Relaxed surfaces of NaGaO2 (R-3m)

Miller indices refer to the conventional cell with roughly a = 3.0 Å, c = 15.8 Å. A slab's termination, or an adsorbate's site, needn't be the most stable one. Unless it was free, the lattice is the bulk crystal's, which may come from another functional.

A (10-14) slab (7 Ga, 7 Na and 14 O atoms), relaxed in r2SCAN+rVV10:
28
Lattice="2.9698 0 0 0 6.3044 0 0 0 28.0615" pbc="T T F"
Na 1.485 2.068 7.327
O 0 3.948 7.388
O 0 0.242 7.671
Ga 1.485 5.159 7.683
O 1.485 5.3 9.624
Ga 0 0.37 9.703
Na 0 3.465 9.703
O 1.485 1.695 9.831
O 0 0.415 11.723
Ga 1.485 1.753 11.871
Na 1.485 4.906 11.877
O 0 3.101 12.015
O 1.485 1.803 13.886
Na 0 0 14.031
Ga 0 3.152 14.031
O 1.485 4.502 14.175
O 0 3.203 16.047
Na 1.485 1.399 16.185
Ga 1.485 4.552 16.19
O 0 5.89 16.338
O 1.485 4.609 18.231
O 1.485 1.004 18.438
Na 0 2.839 18.359
Ga 0 5.935 18.359
Ga 1.485 1.146 20.378
O 0 6.063 20.39
O 0 2.356 20.674
Na 1.485 4.237 20.734
